Relaxed crystal structures

CsS2O4 (P21/c), relaxed in r2SCAN:
{"group": "P2_1/c", "cell": {"a": 9.669, "b": 15.569, "c": 7.68, "beta": 98.36}, "sites": [["Cs", "4e", 0.0881, 0.1007, 0.2179], ["Cs", "4e", 0.4091, 0.6006, 0.1635], ["S", "4e", 0.0403, 0.6328, 0.8364], ["S", "4e", 0.2082, 0.7035, 0.7508], ["S", "4e", 0.3219, 0.1754, 0.7244], ["S", "4e", 0.3153, 0.6061, 0.6286], ["O", "4e", 0.0256, 0.0847, 0.8149], ["O", "4e", 0.046, 0.2024, 0.6102], ["O", "4e", 0.1038, 0.5795, 0.9817], ["O", "4e", 0.2242, 0.5762, 0.4736], ["O", "4e", 0.3402, 0.1143, 0.5872], ["O", "4e", 0.3489, 0.2359, 0.1851], ["O", "4e", 0.3528, 0.5394, 0.7602], ["O", "4e", 0.4345, 0.6562, 0.5861]]}

Hg2SO4 (P2/c), relaxed in r2SCAN:
{"group": "P2/c", "cell": {"a": 6.31, "b": 4.46, "c": 8.418, "beta": 92.29}, "sites": [["Hg", "4g", 0.191, 0.0647, 0.9737], ["S", "2f", 0.5, 0.5646, 0.25], ["O", "4g", 0.3042, 0.6101, 0.7392], ["O", "4g", 0.4958, 0.2329, 0.8944]]}

Pb2O(SO4) (C2/m), relaxed in r2SCAN:
{"group": "C2/m", "cell": {"a": 13.81, "b": 5.703, "c": 7.077, "beta": 115.49}, "sites": [["Pb", "4i", 0.1462, 0, 0.1044], ["Pb", "4i", 0.5264, 0, 0.2723], ["S", "4i", 0.1685, 0, 0.6583], ["O", "4i", 0.1054, 0, 0.4279], ["O", "4i", 0.2854, 0, 0.713], ["O", "8j", 0.1429, 0.2118, 0.7504], ["O", "4g", 0, 0.2529, 0]]}

HfOS (P213), relaxed in r2SCAN:
{"group": "P2_13", "cell": {"a": 5.681}, "sites": [["Hf", "4a", 0.07, 0.07, 0.07], ["S", "4a", 0.3312, 0.3312, 0.3312], ["O", "4a", 0.6548, 0.6548, 0.6548]]}

Cs2Ti5O11 (C2/m), relaxed in r2SCAN:
{"group": "C2/m", "cell": {"a": 19.596, "b": 3.8, "c": 15, "beta": 105.27}, "sites": [["Cs", "4i", 0.0166, 0.5, 0.3666], ["Cs", "4i", 0.0763, 0.5, 0.0948], ["Ti", "4i", 0.1275, 0, 0.8974], ["Ti", "4i", 0.1597, 0, 0.7047], ["Ti", "4i", 0.1873, 0, 0.5159], ["Ti", "4i", 0.2184, 0, 0.3279], ["Ti", "4i", 0.2509, 0, 0.1337], ["O", "4i", 0.0484, 0, 0.9218], ["O", "4i", 0.2283, 0, 0.8353], ["O", "4i", 0.0879, 0, 0.7533], ["O", "4i", 0.2555, 0, 0.6503], ["O", "4i", 0.2856, 0, 0.4719], ["O", "4i", 0.3145, 0, 0.2909], ["O", "4i", 0.1154, 0, 0.5716], ["O", "4i", 0.1456, 0, 0.3899], ["O", "4i", 0.1784, 0, 0.2089], ["O", "4i", 0.3442, 0, 0.1093], ["O", "4i", 0.1894, 0, 0.027]]}

CsAlS2 (C2/c), relaxed in r2SCAN:
{"group": "C2/c", "cell": {"a": 7.548, "b": 12.39, "c": 5.789, "beta": 112.21}, "sites": [["Cs", "4e", 0, 0.3537, 0.25], ["Al", "4e", 0, 0.9974, 0.25], ["S", "8f", 0.1772, 0.0975, 0.0917]]}

K2S2O5 (P21/m), relaxed in r2SCAN:
{"group": "P2_1/m", "cell": {"a": 6.988, "b": 6.158, "c": 7.517, "beta": 102.38}, "sites": [["K", "2e", 0.214, 0.25, 0.9305], ["K", "2e", 0.6427, 0.25, 0.6704], ["S", "2e", 0.6988, 0.25, 0.2383], ["S", "2e", 0.0295, 0.25, 0.3249], ["O", "2e", 0.6474, 0.25, 0.0376], ["O", "4f", 0.6335, 0.0513, 0.3173], ["O", "4f", 0.0739, 0.0506, 0.2267]]}

CsTaO3 (Fd-3m), relaxed in r2SCAN:
{"group": "Fd-3m", "origin": 2, "cell": {"a": 10.851}, "sites": [["Cs", "16c", 0, 0, 0], ["Ta", "16d", 0.5, 0.5, 0.5], ["O", "48f", 0.4448, 0.125, 0.125]]}

CsNbO3 (C2/m), relaxed in r2SCAN:
{"group": "C2/m", "cell": {"a": 9.644, "b": 8.613, "c": 8.612, "beta": 95.56}, "sites": [["Cs", "4h", 0, 0.2237, 0.5], ["Cs", "4i", 0.6718, 0, 0.2464], ["Nb", "4g", 0, 0.1894, 0], ["Nb", "4i", 0.2604, 0, 0.1858], ["O", "4i", 0.1215, 0, 0.952], ["O", "4i", 0.3333, 0, 0.387], ["O", "8j", 0.3866, 0.1618, 0.0962], ["O", "8j", 0.1201, 0.1639, 0.2018]]}

Hg2S3O10 (P2/c), relaxed in r2SCAN:
{"group": "P2/c", "cell": {"a": 8.968, "b": 5.06, "c": 11.456, "beta": 66.57}, "sites": [["Hg", "4g", 0.0971, 0.1171, 0.0377], ["S", "4g", 0.236, 0.5606, 0.1887], ["S", "2f", 0.5, 0.3432, 0.25], ["O", "4g", 0.2216, 0.8357, 0.1642], ["O", "4g", 0.262, 0.3858, 0.0803], ["O", "4g", 0.1249, 0.4641, 0.3102], ["O", "4g", 0.4205, 0.563, 0.1924], ["O", "4g", 0.3793, 0.2049, 0.3515]]}

SnSO4 (Pnma), relaxed in r2SCAN:
{"group": "Pnma", "cell": {"a": 9.131, "b": 5.268, "c": 7.431}, "sites": [["Sn", "4c", 0.2007, 0.25, 0.2413], ["S", "4c", 0.089, 0.25, 0.6834], ["O", "4c", 0.9389, 0.25, 0.618], ["O", "4c", 0.2003, 0.25, 0.5354], ["O", "8d", 0.1171, 0.0203, 0.7954]]}
